Relaxed structures: NiIn with Cu on 6 of 12 Ni sites and Zn on 3 of 12 In sites

The cell and atoms relaxed within their starting symmetry. The learned potential PET-MAD chose the sites of any additives.

The crystal (Cu6In9Ni6Zn3), relaxed in r2SCAN:
24
Lattice="6.7545 -0.021 0.0795 -1.2641 6.6215 -0.085 -2.6393 -3.3957 9.003" pbc="T T T"
Cu 0.741 4.954 0.018
In 6.716 -0.01 0.094
Ni 4.758 1.634 0.102
Zn -0.55 3.201 1.435
Zn 3.495 -0.07 1.527
Cu 3.809 2.407 2.247
Ni 1.722 4.142 2.166
Cu -0.205 5.751 2.172
Ni 5.755 0.811 2.31
In 4.051 4.967 2.932
In 1.329 1.725 2.982
In 0.83 4.891 4.445
Cu 0.092 -0.008 4.513
In 4.757 1.594 4.549
Ni 2.782 3.221 4.505
In -1.267 -1.776 5.985
Zn 1.565 1.533 5.968
Ni 1.072 -0.862 6.724
Cu -0.878 0.788 6.727
Cu 1.805 3.999 6.717
Ni 3.805 2.379 6.794
In -0.581 3.297 7.536
In 3.34 -0.03 7.597
In 0.154 -0.105 8.997
